Relaxed crystal structures

Ca7Cd4As4Te5 (R-3m), relaxed in r2SCAN+rVV10:
{"group": "R-3m", "cell": {"a": 4.429, "c": 98.167}, "sites": [["Te", "3a", 0, 0, 0], ["Te", "6c", 0, 0, 0.3711], ["Te", "6c", 0, 0, 0.1855], ["Ca", "6c", 0, 0, 0.3145], ["Ca", "6c", 0, 0, 0.0566], ["Ca", "6c", 0, 0, 0.1289], ["Ca", "3b", 0, 0, 0.5], ["As", "6c", 0, 0, 0.2596], ["As", "6c", 0, 0, 0.4451], ["Cd", "6c", 0, 0, 0.4164], ["Cd", "6c", 0, 0, 0.2308]]}

Sr7Cd4As4Te5 (R-3m), relaxed in r2SCAN+rVV10:
{"group": "R-3m", "cell": {"a": 4.569, "c": 103.001}, "sites": [["Te", "3a", 0, 0, 0], ["Te", "6c", 0, 0, 0.3718], ["Te", "6c", 0, 0, 0.1859], ["Sr", "6c", 0, 0, 0.3141], ["Sr", "6c", 0, 0, 0.0577], ["Sr", "6c", 0, 0, 0.1282], ["Sr", "3b", 0, 0, 0.5], ["As", "6c", 0, 0, 0.2581], ["As", "6c", 0, 0, 0.444], ["Cd", "6c", 0, 0, 0.4168], ["Cd", "6c", 0, 0, 0.2309]]}

Ca7Cd4Sb4Te5 (R-3m), relaxed in r2SCAN+rVV10:
{"group": "R-3m", "cell": {"a": 4.585, "c": 100.026}, "sites": [["Te", "3a", 0, 0, 0], ["Te", "6c", 0, 0, 0.3694], ["Te", "6c", 0, 0, 0.1847], ["Ca", "6c", 0, 0, 0.3153], ["Ca", "6c", 0, 0, 0.054], ["Ca", "6c", 0, 0, 0.1307], ["Ca", "3b", 0, 0, 0.5], ["Sb", "6c", 0, 0, 0.2611], ["Sb", "6c", 0, 0, 0.4458], ["Cd", "6c", 0, 0, 0.416], ["Cd", "6c", 0, 0, 0.2314]]}

Sr3Ca4Cd4Sb4Te5 (R-3m), relaxed in r2SCAN+rVV10:
{"group": "R-3m", "cell": {"a": 4.644, "c": 101.964}, "sites": [["Te", "3a", 0, 0, 0], ["Te", "6c", 0, 0, 0.3718], ["Te", "6c", 0, 0, 0.1859], ["Sr", "6c", 0, 0, 0.3142], ["Ca", "6c", 0, 0, 0.0557], ["Ca", "6c", 0, 0, 0.1301], ["Sr", "3b", 0, 0, 0.5], ["Sb", "6c", 0, 0, 0.26], ["Sb", "6c", 0, 0, 0.4459], ["Cd", "6c", 0, 0, 0.4167], ["Cd", "6c", 0, 0, 0.2309]]}

LaCdAsTe (P-3m1), relaxed in r2SCAN+rVV10:
{"group": "P-3m1", "cell": {"a": 4.515, "c": 14.138}, "sites": [["La", "2c", 0, 0, 0.265], ["Cd", "2d", "1/3", "2/3", 0.0698], ["As", "2d", "1/3", "2/3", 0.8705], ["Te", "2d", "1/3", "2/3", 0.3833]]}

Sr4Ca3Cd4Sb4Te5 (R-3m), relaxed in r2SCAN+rVV10:
{"group": "R-3m", "cell": {"a": 4.664, "c": 102.615}, "sites": [["Te", "3a", 0, 0, 0], ["Te", "6c", 0, 0, 0.3679], ["Te", "6c", 0, 0, 0.1838], ["Ca", "6c", 0, 0, 0.316], ["Sr", "6c", 0, 0, 0.0536], ["Sr", "6c", 0, 0, 0.1305], ["Ca", "3b", 0, 0, 0.5], ["Sb", "6c", 0, 0, 0.2605], ["Sb", "6c", 0, 0, 0.4445], ["Cd", "6c", 0, 0, 0.4156], ["Cd", "6c", 0, 0, 0.2315]]}

Ca7Cd4Sb4Te5 (P-3m1), relaxed in r2SCAN+rVV10:
{"group": "P-3m1", "cell": {"a": 4.568, "c": 33.689}, "sites": [["Te", "1a", 0, 0, 0], ["Te", "2d", "1/3", "2/3", 0.8927], ["Te", "2d", "1/3", "2/3", 0.4444], ["Ca", "2d", "1/3", "2/3", 0.0536], ["Ca", "2c", 0, 0, 0.1606], ["Ca", "2c", 0, 0, 0.3887], ["Ca", "1b", 0, 0, 0.5], ["Sb", "2d", "1/3", "2/3", 0.2149], ["Sb", "2d", "1/3", "2/3", 0.6653], ["Cd", "2d", "1/3", "2/3", 0.7537], ["Cd", "2d", "1/3", "2/3", 0.3033]]}
